Relaxed point defects in PbCa2O4 (Pbam)

Each is one defect in a periodic cell, named by the atoms that it adds and removes. Nearby atoms may have rearranged, and its site needn't be the most stable one. Unless it was free, the lattice is the bulk crystal's, which may come from another functional.

O in place of one Pb atom (Ca24O49Pb11, charge -1, atomic moments summing to 2.6 μB), loosely relaxed in r2SCAN:
84
Lattice="5.8331 -9.7778 0 5.8331 9.7778 0 5.8331 0 10.1624" pbc="T T T"
O 5.072 -7.918 0.012
O 5.646 -9.14 0.076
O 4.345 -5.392 1.665
O 7.348 -4.443 1.7
Ca 5.398 -3.123 1.682
Ca 8.306 -1.791 1.7
Ca 2.487 -1.682 1.712
O 4.454 -0.464 1.682
O 7.199 0.469 1.684
Ca 3.364 1.783 1.694
Ca 6.271 3.106 1.679
O 4.318 4.425 1.689
O 7.335 5.34 1.664
Ca 5.377 6.716 1.712
Ca 6.319 -6.686 1.762
Ca 9.158 1.678 1.757
O 10.109 -0.465 1.933
O 1.52 0.489 1.895
Pb 11.661 -0.002 3.341
O 7.96 -6.842 3.412
Pb 8.763 -4.89 3.402
O 3.73 -2.936 3.367
O 9.553 -2.939 3.41
O 6.644 -1.987 3.379
Pb 5.837 -0.007 3.398
O 5.027 1.976 3.373
O 10.864 1.999 3.402
O 7.948 2.911 3.372
Pb 8.759 4.878 3.368
O 6.649 7.785 3.396
O 4.442 -0.465 5.039
Ca 9.186 -8.033 5.073
O 10.167 -5.348 5.097
O 7.356 -4.446 5.099
Ca 5.42 -3.12 5.072
Ca 11.254 -3.118 5.078
Ca 8.325 -1.759 5.085
O 10.273 -0.467 5.111
O 7.223 0.463 5.055
O 13.058 0.464 5.101
Ca 9.18 1.744 5.087
Ca 6.264 3.098 5.061
Ca 12.097 3.098 5.097
O 10.168 4.426 5.055
O 7.352 5.332 5.052
Ca 8.333 8.021 5.072
O 7.961 2.935 6.745
Pb 8.762 4.883 6.749
O 9.552 6.83 6.74
O 10.867 -7.773 6.751
Pb 8.761 -4.905 6.789
O 9.566 -2.94 6.785
O 6.645 -2.004 6.753
O 12.477 -1.984 6.771
Pb 5.827 -0.006 6.831
Pb 11.667 -0.007 6.763
O 10.859 1.974 6.78
O 13.782 2.908 6.782
O 15.92 -0.459 8.196
O 7.364 0.477 8.251
Ca 12.154 -6.7 8.397
Ca 14.145 -1.788 8.448
Ca 8.317 -1.679 8.432
Ca 14.997 1.669 8.4
Ca 11.21 6.71 8.435
O 10.182 -5.396 8.494
O 13.181 -4.448 8.454
Ca 11.233 -3.123 8.472
O 10.291 -0.471 8.476
O 13.026 0.476 8.473
Ca 9.192 1.77 8.46
Ca 12.105 3.101 8.476
O 10.153 4.424 8.466
O 13.169 5.335 8.49
Pb 8.76 -4.91 10.158
O 9.541 -2.925 10.158
O 15.394 -2.926 10.157
O 12.471 -1.98 10.159
Pb 11.663 -0.007 10.159
O 10.862 1.974 10.16
O 7.915 2.921 10.161
O 13.841 2.872 10.161
Pb 8.749 4.884 10.158
O 12.576 7.646 10.154

O in place of one Pb atom (Ca24O49Pb11, charge -3, atomic moments summing to 0.9 μB), loosely relaxed in r2SCAN:
84
Lattice="5.8331 -9.7778 0 5.8331 9.7778 0 5.8331 0 10.1624" pbc="T T T"
Pb 8.743 -4.899 0.006
O 3.775 -2.963 0.015
O 9.534 -2.929 0.011
O 6.664 -1.989 0.017
Pb 5.84 -0.021 -0.001
O 7.964 2.895 -0.001
Pb 8.711 4.899 0.008
O 6.757 7.562 0.001
O 4.935 -7.638 0.071
Ca 2.405 -1.668 1.631
Ca 5.456 6.734 1.63
O 4.334 -5.389 1.69
O 7.335 -4.475 1.704
Ca 5.394 -3.135 1.698
Ca 8.329 -1.78 1.73
O 4.456 -0.488 1.67
O 7.178 0.488 1.68
Ca 3.357 1.773 1.71
Ca 6.274 3.075 1.695
O 4.315 4.402 1.683
O 7.329 5.237 1.739
Ca 6.309 -6.733 1.773
Ca 9.167 1.686 1.783
O 1.594 0.5 2.036
O 10.02 -0.41 2.056
Pb 11.662 -0.006 3.32
O 7.971 -6.83 3.435
Pb 8.767 -4.887 3.399
O 3.723 -2.941 3.376
O 9.552 -2.949 3.413
O 6.645 -2.004 3.388
Pb 5.815 -0.03 3.386
O 5.016 1.967 3.381
O 7.954 2.888 3.424
Pb 8.768 4.862 3.384
O 6.638 7.762 3.407
O 10.866 2.017 3.459
O 4.445 -0.477 5.041
O 7.21 0.456 4.989
Ca 9.178 -8.069 5.079
O 10.178 -5.343 5.093
O 7.347 -4.466 5.095
Ca 5.413 -3.127 5.094
Ca 11.249 -3.115 5.069
Ca 8.327 -1.735 5.116
O 10.29 -0.479 5.14
O 13.052 0.445 5.141
Ca 9.166 1.703 5.126
Ca 6.262 3.097 5.067
Ca 12.096 3.093 5.11
O 10.17 4.434 5.092
O 7.353 5.331 5.071
Ca 8.328 8.018 5.055
O 10.878 -7.776 6.727
O 6.614 -2.044 6.734
Pb 8.759 -4.911 6.78
O 9.558 -2.937 6.772
O 12.493 -2.003 6.775
Pb 5.878 -0.004 6.83
Pb 11.67 -0.024 6.781
O 10.862 1.967 6.801
O 13.8 2.878 6.773
O 7.942 2.963 6.766
Pb 8.758 4.899 6.78
O 9.543 6.839 6.761
O 7.64 0.348 7.913
O 15.914 -0.445 8.147
Ca 12.081 -6.669 8.438
Ca 15.028 1.688 8.43
O 13.17 5.264 8.432
O 10.159 -5.338 8.462
O 13.17 -4.429 8.481
Ca 11.22 -3.098 8.473
Ca 8.267 -1.753 8.503
Ca 14.153 -1.792 8.461
O 10.345 -0.55 8.504
O 13.054 0.468 8.485
Ca 9.191 1.78 8.457
Ca 12.109 3.093 8.479
O 10.148 4.417 8.488
Ca 11.276 6.761 8.533
O 11.419 -8.71 9.59
O 10.859 1.958 10.159
O 7.91 2.906 10.157

Ca in place of one O atom (Ca25O47Pb12, charge +2), loosely relaxed in r2SCAN:
84
Lattice="5.8331 -9.7778 0 5.8331 9.7778 0 5.8331 0 10.1624" pbc="T T T"
O 4.968 -7.801 0.033
O 6.59 -1.954 0.007
Ca 2.698 0.164 0.019
O 4.993 1.98 0.001
Pb 2.929 4.856 0.018
O 2.14 2.733 0.094
O 6.849 8.1 0.105
O 10.117 -0.494 1.607
Ca 6.195 -6.601 1.73
O 4.318 -5.311 1.682
O 7.364 -4.443 1.664
Ca 5.428 -3.159 1.691
Ca 8.276 -1.808 1.677
O 4.161 -0.324 1.679
O 7.138 0.485 1.704
Ca 6.356 3.16 1.702
O 4.324 4.412 1.719
O 7.381 5.366 1.679
Ca 5.384 6.687 1.748
Ca 9.162 1.73 1.751
Ca 2.481 -2.185 1.861
Ca 3.571 2.177 1.869
Pb 11.933 0.127 3.284
O 7.915 -6.842 3.405
Pb 8.708 -4.845 3.436
O 9.53 -2.913 3.367
O 6.615 -1.96 3.358
Pb 5.783 -0.011 3.389
O 10.793 2.105 3.39
O 7.923 2.922 3.397
Pb 8.807 4.824 3.443
O 6.682 7.691 3.412
O 3.81 -3.001 3.455
O 5.094 1.989 3.465
Ca 8.365 -1.721 5.039
O 10.369 -0.447 4.972
Ca 9.208 1.743 5.035
Ca 9.175 -8.015 5.122
O 10.142 -5.35 5.06
O 7.34 -4.412 5.1
Ca 5.418 -3.105 5.109
Ca 11.257 -3.08 5.051
O 4.445 -0.481 5.072
O 7.255 0.436 5.06
Ca 6.258 3.143 5.103
Ca 12.068 3.124 5.086
O 7.353 5.357 5.09
Ca 8.308 8.001 5.116
O 13.156 0.438 5.22
O 10.152 4.44 5.159
O 9.59 -2.946 6.739
Pb 5.866 0.022 6.726
Pb 11.64 -0.02 6.724
O 7.915 2.941 6.749
O 10.846 -7.825 6.788
Pb 8.78 -4.913 6.751
O 6.626 -1.953 6.785
O 12.434 -1.995 6.836
O 10.892 1.97 6.75
O 13.768 2.937 6.788
Pb 8.697 4.919 6.763
O 9.539 6.855 6.819
Ca 8.286 -2.053 8.349
Ca 9.289 2.065 8.304
O 16.005 -0.497 8.367
Ca 14.967 1.781 8.439
Ca 11.187 6.615 8.44
Ca 12.097 -6.754 8.498
O 10.155 -5.394 8.461
O 13.18 -4.507 8.548
Ca 11.252 -3.19 8.478
Ca 14.1 -1.792 8.478
O 13.008 0.467 8.466
O 7.121 0.563 8.508
Ca 12.136 3.129 8.47
O 10.124 4.369 8.481
O 13.195 5.41 8.477
O 10.065 -0.36 8.561
O 9.565 -2.94 10.149
Pb 17.128 -0.071 10.078
Pb 11.683 0.032 10.147
Pb 8.782 -4.935 10.156
O 15.435 -2.939 10.151
O 13.768 2.898 10.16

Ca in place of one O atom (Ca25O47Pb12, charge +4), loosely relaxed in r2SCAN:
84
Lattice="5.8331 -9.7778 0 5.8331 9.7778 0 5.8331 0 10.1624" pbc="T T T"
O 4.994 -7.838 0.049
Pb 2.966 -4.929 0
O 6.601 -1.95 0.018
Pb 5.878 0.039 0.018
O 7.947 2.915 0.006
Pb 2.938 4.88 0.009
O 2.152 2.726 0.083
O 1.088 -1.557 0.191
Ca 6.24 -6.583 1.694
O 4.331 -5.361 1.708
O 7.391 -4.432 1.658
Ca 5.454 -3.181 1.694
Ca 8.298 -1.789 1.696
O 10.3 -0.5 1.711
O 4.156 -0.286 1.678
O 7.203 0.453 1.709
Ca 9.154 1.764 1.712
Ca 6.37 3.181 1.706
O 4.34 4.44 1.702
O 7.393 5.406 1.705
Ca 5.4 6.683 1.714
Ca 2.55 -2.145 1.844
Ca 3.614 2.214 1.848
O 6.599 -1.969 3.348
O 10.892 1.91 3.332
O 7.918 -6.848 3.375
Pb 8.724 -4.838 3.424
O 9.571 -2.891 3.374
Pb 5.787 -0.011 3.38
O 7.963 2.908 3.388
Pb 8.8 4.835 3.431
O 6.658 7.878 3.372
O 3.793 -2.991 3.467
Pb 11.533 -0.063 3.546
O 5.112 1.992 3.452
O 7.235 0.424 5.049
Ca 9.156 -8.034 5.088
O 10.134 -5.352 5.052
O 7.358 -4.403 5.09
Ca 5.407 -3.139 5.096
Ca 11.23 -3.142 5.097
Ca 8.281 -1.795 5.067
O 4.409 -0.46 5.057
O 10.2 -0.479 5.149
O 13.011 0.447 5.092
Ca 9.137 1.763 5.078
Ca 6.237 3.145 5.089
Ca 12.094 3.105 5.081
O 10.145 4.381 5.125
O 7.341 5.386 5.05
Ca 8.322 8.019 5.123
Pb 5.844 0.019 6.694
O 10.897 1.963 6.729
O 7.907 2.954 6.737
Pb 8.685 4.925 6.736
O 10.834 -7.826 6.77
Pb 8.778 -4.935 6.762
O 9.588 -2.975 6.761
O 6.595 -1.961 6.798
O 12.424 -1.967 6.812
Pb 11.624 -0.011 6.842
O 13.759 2.918 6.769
O 9.528 6.845 6.792
Ca 9.318 2.127 8.299
Ca 8.279 -2.059 8.358
O 15.976 -0.492 8.355
Ca 14.975 1.8 8.424
Ca 11.171 6.573 8.391
Ca 12.098 -6.754 8.476
O 10.154 -5.417 8.469
O 13.197 -4.494 8.539
Ca 11.255 -3.201 8.489
Ca 14.091 -1.806 8.479
O 13.032 0.475 8.479
O 7.097 0.558 8.487
Ca 12.155 3.138 8.476
O 10.125 4.377 8.465
O 13.2 5.411 8.494
O 10.098 -0.358 8.563
Pb 17.154 -0.075 10.005
O 15.47 -2.903 10.148
Ca 8.58 0.225 10.122
O 9.584 -2.949 10.16
O 10.857 1.984 10.153

Ca in place of one O atom (Ca25O47Pb12, charge -2), loosely relaxed in r2SCAN:
84
Lattice="5.8331 -9.7778 0 5.8331 9.7778 0 5.8331 0 10.1624" pbc="T T T"
O 4.892 -7.711 0.029
O 6.603 -1.955 0.015
Pb 10.933 -0.335 0.031
Ca 2.178 0.226 0.106
O 2.038 2.464 0.145
O 6.969 7.88 0.078
O 4.047 -0.253 1.599
Ca 6.203 -6.634 1.719
O 4.313 -5.325 1.707
Ca 5.456 -3.194 1.71
Ca 8.273 -1.798 1.723
O 7.035 0.546 1.666
Ca 6.377 3.124 1.718
O 7.438 5.325 1.691
Ca 2.522 -2.187 1.807
Ca 9.186 1.816 1.755
Ca 3.598 2.215 1.813
Ca 5.448 6.591 1.768
O 7.258 -4.485 1.9
O 4.488 4.412 1.969
O 9.837 -0.319 2.082
Pb 11.863 0.114 3.247
O 7.954 -6.9 3.44
O 3.829 -2.977 3.442
O 9.539 -2.921 3.397
O 6.602 -1.946 3.357
Pb 5.781 0.004 3.388
O 10.81 2.166 3.441
O 7.928 2.911 3.425
Pb 8.816 4.831 3.444
O 6.703 7.644 3.403
Pb 8.738 -4.878 3.451
O 5.084 1.985 3.488
Ca 11.27 -3.078 5.049
Ca 8.377 -1.71 5.032
O 4.455 -0.492 5.03
O 7.247 0.414 5.021
Ca 9.212 1.695 5.026
Ca 9.184 -8.043 5.138
O 10.163 -5.329 5.115
O 7.354 -4.416 5.129
Ca 5.426 -3.102 5.108
O 10.377 -0.465 5.053
Ca 12.077 3.141 5.082
Ca 6.275 3.158 5.117
O 10.186 4.484 5.108
O 7.371 5.348 5.062
Ca 8.32 8.008 5.102
O 13.179 0.41 5.241
O 9.599 -2.917 6.739
Pb 5.869 0.018 6.749
Pb 11.678 -0.008 6.74
O 10.896 1.962 6.732
O 7.979 2.913 6.711
O 10.899 -7.773 6.753
Pb 8.783 -4.895 6.763
O 6.633 -1.991 6.764
O 12.449 -1.994 6.819
O 13.781 2.932 6.77
Pb 8.737 4.902 6.755
O 9.544 6.871 6.793
O 15.818 -0.342 8.072
O 7.383 0.467 8.209
O 13.078 -4.545 8.332
Ca 9.288 1.981 8.326
O 10.287 4.423 8.252
O 10.16 -5.401 8.431
Ca 11.273 -3.201 8.445
Ca 8.321 -1.953 8.37
Ca 14.11 -1.753 8.441
Ca 15.009 1.825 8.444
Ca 12.145 3.115 8.443
Ca 11.253 6.592 8.43
Ca 12.112 -6.807 8.526
O 12.97 0.493 8.51
O 13.25 5.392 8.469
O 10.101 -0.361 8.581
Pb 8.821 -4.948 10.143
O 9.674 -3.006 10.146
O 10.869 2.081 10.14
O 13.743 2.931 10.149
O 15.577 -2.594 10.156
Pb 11.56 0.029 10.153
Pb 8.774 4.916 10.158

Ca in place of one O atom (Ca25O47Pb12, charge -4), loosely relaxed in r2SCAN:
84
Lattice="5.8331 -9.7778 0 5.8331 9.7778 0 5.8331 0 10.1624" pbc="T T T"
O 4.841 -7.701 0.033
O 1.22 -1.883 0.049
Pb 11.025 -0.294 0.045
Ca 2.274 0.241 0.101
O 2.006 2.486 0.165
Ca 6.187 -6.676 1.732
O 4.316 -5.321 1.684
Ca 5.522 -3.234 1.669
Ca 8.286 -1.742 1.711
Ca 6.352 3.076 1.698
O 7.442 5.322 1.677
Ca 2.536 -2.161 1.829
O 7.094 0.605 1.805
Ca 9.159 1.814 1.768
Ca 3.578 2.256 1.81
Ca 5.455 6.587 1.759
O 7.214 -4.601 2.005
O 3.678 -0.117 1.972
O 4.475 4.45 1.961
O 9.858 -0.295 2.063
O 6.586 -1.938 3.33
Pb 11.864 0.119 3.269
O 3.85 -2.987 3.427
O 9.527 -2.909 3.385
Pb 5.709 0.022 3.354
O 7.93 2.943 3.433
Pb 8.832 4.836 3.432
O 6.706 7.629 3.395
O 7.955 -6.908 3.489
Pb 8.756 -4.887 3.467
O 5.078 2.035 3.518
O 10.784 2.2 3.458
Ca 11.272 -3.065 5.048
Ca 8.369 -1.711 5.022
O 10.38 -0.483 5.026
O 7.234 0.401 5.022
Ca 9.209 1.659 5.024
Ca 9.167 -8.084 5.115
O 10.191 -5.294 5.117
O 7.372 -4.382 5.146
Ca 5.433 -3.067 5.098
O 4.47 -0.523 5.067
Ca 6.278 3.172 5.12
Ca 12.071 3.174 5.085
O 10.219 4.541 5.101
O 7.394 5.37 5.052
Ca 8.313 7.998 5.092
O 13.176 0.371 5.281
O 8.023 2.876 6.639
O 10.863 -7.763 6.723
O 9.617 -2.946 6.731
Pb 5.882 0.038 6.735
O 10.915 2.007 6.701
Pb 8.761 4.882 6.738
Pb 8.795 -4.907 6.766
O 6.657 -1.976 6.768
O 12.455 -2.019 6.818
Pb 11.633 -0.014 6.768
O 13.779 2.938 6.761
O 9.544 6.876 6.797
O 15.885 -0.328 8.124
O 13.031 -4.741 8.221
Ca 8.359 -1.961 8.342
O 9.942 -0.28 8.259
O 7.237 0.595 8.284
Ca 9.302 2.028 8.323
O 10.27 4.451 8.27
O 10.145 -5.422 8.443
Ca 11.356 -3.285 8.44
Ca 14.134 -1.699 8.429
Ca 14.988 1.817 8.442
Ca 11.268 6.604 8.428
Ca 12.113 -6.898 8.529
O 12.999 0.474 8.467
Ca 12.118 3.088 8.467
O 13.254 5.391 8.469
Pb 8.818 -4.929 10.143
O 9.723 -2.975 10.13
O 12.736 -2.416 10.12
O 10.816 2.134 10.141
O 13.733 2.944 10.144
Pb 14.467 -4.71 10.155
O 15.698 -2.557 10.16
Pb 11.509 -0.105 10.159

Ca in place of one O atom (Ca25O47Pb12, charge +3, atomic moments summing to 0.7 μB), loosely relaxed in r2SCAN:
84
Lattice="5.8331 -9.7778 0 5.8331 9.7778 0 5.8331 0 10.1624" pbc="T T T"
O 4.978 -7.815 0.039
O 6.592 -1.953 0.012
Pb 5.86 0.032 0.005
O 7.94 2.905 0.002
Pb 2.937 4.866 0.012
O 2.147 2.724 0.09
O 6.882 8.15 0.139
Ca 6.221 -6.592 1.707
O 4.323 -5.335 1.696
O 7.378 -4.437 1.657
Ca 5.439 -3.168 1.694
Ca 8.284 -1.802 1.685
O 10.188 -0.498 1.65
O 4.147 -0.306 1.681
O 7.167 0.467 1.704
Ca 9.152 1.746 1.725
Ca 6.36 3.172 1.704
O 4.334 4.426 1.708
O 7.384 5.386 1.693
Ca 5.387 6.678 1.724
Ca 2.519 -2.165 1.848
Ca 3.592 2.193 1.861
O 7.916 -6.843 3.391
Pb 8.717 -4.842 3.431
O 9.551 -2.905 3.368
O 6.609 -1.964 3.355
Pb 5.784 -0.013 3.383
Pb 11.734 0.039 3.416
O 10.832 2.032 3.366
O 7.947 2.915 3.393
Pb 8.8 4.833 3.437
O 6.676 7.771 3.398
O 3.802 -2.995 3.462
O 5.107 1.989 3.458
O 10.303 -0.462 5.031
Ca 9.17 -8.021 5.106
O 10.139 -5.348 5.057
O 7.349 -4.407 5.094
Ca 5.415 -3.121 5.103
Ca 11.24 -3.104 5.074
Ca 8.331 -1.754 5.052
O 4.436 -0.47 5.069
O 7.247 0.429 5.055
Ca 9.173 1.75 5.058
Ca 6.248 3.146 5.096
Ca 12.088 3.115 5.091
O 10.147 4.407 5.138
O 7.345 5.375 5.071
Ca 8.322 8.015 5.124
O 13.102 0.447 5.182
O 9.59 -2.959 6.748
Pb 5.862 0.021 6.717
O 10.893 1.965 6.742
O 7.911 2.95 6.74
O 10.842 -7.825 6.78
Pb 8.78 -4.921 6.757
O 6.613 -1.958 6.789
O 12.429 -1.983 6.827
Pb 11.633 -0.016 6.775
O 13.766 2.932 6.782
Pb 8.691 4.92 6.75
O 9.535 6.847 6.805
Ca 9.295 2.088 8.301
Ca 8.284 -2.051 8.353
O 15.99 -0.497 8.362
Ca 14.972 1.789 8.432
Ca 11.182 6.597 8.419
Ca 12.099 -6.755 8.489
O 10.155 -5.404 8.466
O 13.189 -4.501 8.545
Ca 11.253 -3.196 8.483
Ca 14.097 -1.803 8.48
O 13.016 0.467 8.474
O 7.114 0.563 8.495
Ca 12.141 3.134 8.475
O 10.124 4.373 8.474
O 13.196 5.41 8.486
O 10.079 -0.358 8.558
Pb 17.133 -0.074 10.044
O 15.449 -2.921 10.148
Pb 8.787 -4.934 10.158
O 9.575 -2.948 10.154
Ca 8.548 0.193 10.156
O 10.841 1.98 10.159

Ca in place of one O atom (Ca25O47Pb12, charge -1, atomic moments summing to 0.9 μB), loosely relaxed in r2SCAN:
84
Lattice="5.8331 -9.7778 0 5.8331 9.7778 0 5.8331 0 10.1624" pbc="T T T"
O 4.961 -7.874 0.032
O 6.597 -1.969 0.014
Pb 10.907 -0.399 0.015
Ca 2.204 0.308 0.114
O 2.062 2.552 0.135
O 6.907 8.026 0.105
O 4.05 -0.242 1.599
Ca 6.218 -6.631 1.739
O 4.313 -5.353 1.676
Ca 5.441 -3.2 1.701
Ca 8.256 -1.81 1.723
O 7.059 0.523 1.671
Ca 6.385 3.125 1.711
O 7.426 5.348 1.674
Ca 2.514 -2.155 1.82
Ca 9.189 1.795 1.76
Ca 3.613 2.235 1.827
Ca 5.426 6.582 1.804
O 7.254 -4.483 1.906
O 9.91 -0.364 1.992
O 4.476 4.412 1.971
Pb 11.91 0.124 3.268
O 7.947 -6.901 3.441
O 3.824 -2.981 3.426
O 9.528 -2.915 3.4
O 6.594 -1.951 3.353
Pb 5.778 -0.001 3.386
O 10.809 2.148 3.434
O 7.933 2.913 3.412
Pb 8.815 4.831 3.431
O 6.7 7.651 3.408
Pb 8.728 -4.875 3.465
O 5.094 1.982 3.487
Ca 8.372 -1.723 5.042
O 4.458 -0.497 5.042
O 10.38 -0.466 5.032
O 7.261 0.407 5.012
Ca 9.213 1.701 5.03
O 7.369 5.351 5.049
Ca 9.184 -8.041 5.132
O 10.158 -5.325 5.123
O 7.351 -4.41 5.143
Ca 5.422 -3.098 5.098
Ca 11.264 -3.076 5.058
Ca 12.073 3.148 5.088
Ca 6.27 3.164 5.107
O 10.18 4.484 5.099
Ca 8.317 7.996 5.104
O 13.183 0.403 5.247
Pb 5.891 0.026 6.734
Pb 11.667 -0.014 6.741
O 10.906 1.962 6.728
O 7.969 2.907 6.701
Pb 8.723 4.898 6.744
O 10.888 -7.787 6.752
Pb 8.781 -4.896 6.774
O 9.592 -2.92 6.761
O 6.633 -1.984 6.772
O 12.437 -1.999 6.823
O 13.783 2.935 6.778
O 9.535 6.867 6.791
O 15.869 -0.374 8.125
O 7.355 0.5 8.238
O 13.073 -4.555 8.331
Ca 9.306 2.01 8.314
O 10.263 4.399 8.256
Ca 8.319 -1.919 8.372
Ca 14.092 -1.76 8.434
Ca 15.006 1.809 8.435
Ca 12.15 3.109 8.45
Ca 11.23 6.565 8.391
Ca 12.128 -6.818 8.503
O 10.157 -5.428 8.463
Ca 11.262 -3.21 8.453
O 12.984 0.479 8.504
O 13.235 5.404 8.487
O 10.096 -0.342 8.577
Pb 8.801 -4.937 10.146
O 9.622 -2.976 10.144
O 15.624 -2.537 10.147
O 10.877 2.074 10.146
Pb 14.589 -4.852 10.159
Pb 11.569 0.025 10.15
O 13.777 2.911 10.153

Ca in place of one Pb atom (Ca25O48Pb11, charge -2), loosely relaxed in r2SCAN:
84
Lattice="5.8331 -9.7778 0 5.8331 9.7778 0 5.8331 0 10.1624" pbc="T T T"
Ca 6.234 -6.697 1.66
O 4.321 -5.316 1.715
O 7.345 -4.437 1.683
Ca 5.409 -3.105 1.695
Ca 2.456 -1.757 1.663
Ca 8.346 -1.753 1.704
O 4.453 -0.486 1.688
O 7.216 0.488 1.686
Ca 3.327 1.753 1.704
Ca 9.216 1.758 1.664
Ca 6.263 3.097 1.696
O 4.326 4.43 1.684
O 7.349 5.308 1.715
Ca 5.439 6.688 1.66
O 10.188 -0.443 1.812
O 1.48 0.447 1.812
Pb 11.667 -0.001 3.338
O 7.948 -6.847 3.394
Pb 8.752 -4.891 3.377
O 3.729 -2.919 3.394
O 9.556 -2.936 3.392
O 6.654 -1.971 3.387
Pb 5.837 -0.002 3.391
O 5.016 1.967 3.389
O 10.859 1.994 3.408
O 7.942 2.915 3.396
Pb 8.753 4.887 3.39
O 6.645 7.782 3.407
Ca 9.175 -8.018 5.09
O 10.159 -5.348 5.072
O 7.344 -4.433 5.071
Ca 5.41 -3.114 5.087
Ca 11.242 -3.113 5.068
Ca 8.328 -1.763 5.089
O 4.442 -0.465 5.062
O 10.275 -0.466 5.093
O 7.229 0.462 5.063
O 13.062 0.461 5.094
Ca 9.176 1.76 5.067
Ca 6.261 3.11 5.088
Ca 12.094 3.111 5.069
O 10.158 4.43 5.086
O 7.346 5.346 5.085
Ca 8.328 8.013 5.065
O 10.858 -7.786 6.75
O 6.645 -1.997 6.747
Pb 8.75 -4.89 6.765
O 9.562 -2.918 6.761
O 12.488 -1.97 6.767
Pb 5.838 -0.001 6.818
Pb 11.668 -0.001 6.765
O 10.85 1.967 6.768
O 7.947 2.932 6.763
O 13.774 2.916 6.762
Pb 8.751 4.888 6.783
O 9.555 6.843 6.762
O 16.026 -0.454 8.344
O 7.317 0.441 8.344
O 10.153 -5.314 8.44
O 13.183 5.314 8.441
Ca 12.066 -6.692 8.497
O 13.173 -4.435 8.472
Ca 11.24 -3.101 8.46
Ca 8.289 -1.761 8.491
Ca 14.177 -1.756 8.451
O 10.288 -0.489 8.47
O 13.052 0.481 8.469
Ca 9.159 1.751 8.451
Ca 15.047 1.757 8.493
Ca 12.095 3.102 8.46
O 10.161 4.433 8.472
Ca 11.268 6.697 8.496
O 10.802 -7.685 10.158
Pb 8.751 -4.89 10.159
O 9.596 -2.939 10.16
O 15.386 -2.919 10.161
O 12.494 -1.962 10.16
Ca 5.836 -0.001 10.16
Pb 11.668 -0.001 10.159
O 10.843 1.959 10.158
O 7.951 2.917 10.159
O 13.741 2.936 10.158
Pb 8.752 4.888 10.156
O 12.536 7.682 10.161

Ca in place of one Pb atom (Ca25O48Pb11, charge -1, atomic moments summing to 0.9 μB), loosely relaxed in r2SCAN:
84
Lattice="5.8331 -9.7778 0 5.8331 9.7778 0 5.8331 0 10.1624" pbc="T T T"
Ca 6.262 -6.678 1.701
O 4.323 -5.346 1.692
O 7.347 -4.438 1.688
Ca 5.415 -3.105 1.688
Ca 8.343 -1.753 1.7
Ca 2.486 -1.745 1.702
O 4.456 -0.484 1.689
O 7.214 0.484 1.688
Ca 9.185 1.744 1.703
Ca 3.328 1.751 1.701
Ca 6.256 3.1 1.689
O 4.323 4.432 1.688
O 7.346 5.34 1.692
Ca 5.409 6.672 1.7
O 10.201 -0.438 1.791
O 1.469 0.439 1.791
Pb 11.669 -0.001 3.347
O 7.946 -6.848 3.395
Pb 8.752 -4.89 3.384
O 3.734 -2.928 3.385
O 9.558 -2.933 3.394
O 6.655 -1.97 3.382
Pb 5.836 -0.002 3.393
O 5.016 1.967 3.383
O 10.858 1.99 3.404
O 7.936 2.924 3.387
Pb 8.752 4.887 3.386
O 6.645 7.785 3.403
Ca 9.177 -8.017 5.082
O 10.155 -5.348 5.08
O 7.349 -4.433 5.078
Ca 5.414 -3.112 5.078
Ca 11.247 -3.112 5.076
Ca 8.327 -1.764 5.081
O 4.441 -0.468 5.065
O 10.275 -0.468 5.091
O 7.229 0.464 5.066
O 13.063 0.464 5.092
Ca 9.177 1.761 5.074
Ca 6.257 3.109 5.079
Ca 12.091 3.109 5.077
O 10.155 4.429 5.077
O 7.349 5.345 5.076
Ca 8.327 8.013 5.073
O 10.858 -7.788 6.753
Pb 8.751 -4.89 6.77
O 9.567 -2.927 6.769
O 6.645 -1.993 6.751
O 12.488 -1.97 6.773
Pb 5.836 -0.001 6.81
Pb 11.669 -0.002 6.763
O 10.849 1.967 6.774
O 7.946 2.93 6.762
O 13.769 2.924 6.771
Pb 8.751 4.887 6.773
O 9.558 6.844 6.76
O 16.035 -0.443 8.366
O 7.304 0.436 8.365
Ca 12.095 -6.676 8.456
O 10.156 -5.344 8.464
O 13.179 -4.436 8.467
Ca 11.247 -3.102 8.466
Ca 14.175 -1.754 8.455
Ca 8.319 -1.747 8.453
O 10.29 -0.487 8.468
O 13.049 0.481 8.467
Ca 9.161 1.75 8.456
Ca 15.018 1.743 8.454
Ca 12.089 3.102 8.467
O 10.158 4.434 8.466
O 13.18 5.344 8.464
Ca 11.241 6.676 8.455
O 10.8 -7.71 10.159
Pb 8.751 -4.89 10.16
O 9.57 -2.928 10.16
O 15.401 -2.922 10.16
O 12.493 -1.962 10.16
Ca 5.836 -0.001 10.159
Pb 11.668 -0.001 10.159
O 10.843 1.96 10.159
O 7.936 2.919 10.159
O 13.767 2.925 10.158
Pb 8.752 4.888 10.157
O 12.537 7.707 10.16
